Relaxed crystal structures

W2SeS3 (P63/mmc), relaxed in r2SCAN+rVV10:
{"group": "P6_3/mmc", "cell": {"a": 6.402, "c": 12.694}, "sites": [["W", "6h", 0.1642, 0.3284, 0.25], ["W", "2d", "2/3", "1/3", 0.25], ["Se", "4f", "1/3", "2/3", 0.1166], ["S", "12k", 0.1668, 0.3336, 0.6276]]}

W2SeS3 (R3m), relaxed in r2SCAN+rVV10:
{"group": "R3m", "cell": {"a": 6.406, "c": 19.017}, "sites": [["W", "3a", 0, 0, 0], ["W", "9b", 0.5025, 0.4975, -0.0003], ["Se", "3a", 0, 0, 0.2441], ["Se", "3a", 0, 0, 0.422], ["S", "9b", 0.5006, 0.4994, 0.2515], ["S", "9b", 0.4999, 0.5001, 0.4148]]}

W2SeS3 (P-6m2), relaxed in r2SCAN+rVV10:
{"group": "P-6m2", "cell": {"a": 3.201, "c": 25.318}, "sites": [["W", "1c", "1/3", "2/3", 0], ["W", "2i", "2/3", "1/3", 0.2546], ["W", "1d", "1/3", "2/3", 0.5], ["Se", "2i", "2/3", "1/3", 0.0673], ["S", "2h", "1/3", "2/3", 0.1933], ["S", "2h", "1/3", "2/3", 0.3158], ["S", "2i", "2/3", "1/3", 0.4387]]}

Hf2SeS3 (P-3m1), relaxed in r2SCAN+rVV10:
{"group": "P-3m1", "cell": {"a": 7.311, "c": 5.992}, "sites": [["Hf", "1a", 0, 0, 0], ["Hf", "3e", 0.5, 0, 0], ["Se", "2d", "1/3", "2/3", 0.2694], ["S", "6i", 0.8331, 0.1669, 0.2369]]}

W2SeS3 (Cmce), relaxed in r2SCAN+rVV10:
{"group": "Cmce", "cell": {"a": 6.399, "b": 11.086, "c": 12.706}, "sites": [["W", "8f", 0, 0.165, 0.2501], ["W", "8e", 0.25, 0.4174, 0.25], ["Se", "8f", 0, 0.3326, 0.1146], ["S", "8f", 0, 0.8331, 0.1299], ["S", "16g", 0.2493, 0.0829, 0.1277]]}

W2SeS3 (Pbcm), relaxed in r2SCAN+rVV10:
{"group": "Pbcm", "cell": {"a": 5.543, "b": 12.713, "c": 6.4}, "sites": [["W", "4d", 0.8293, 0.2494, 0.25], ["W", "4c", 0.3342, 0.25, 0], ["Se", "4d", 0.1651, 0.1144, 0.25], ["S", "4d", 0.1649, 0.3697, 0.25], ["S", "8e", 0.6652, 0.1278, -0.0013]]}
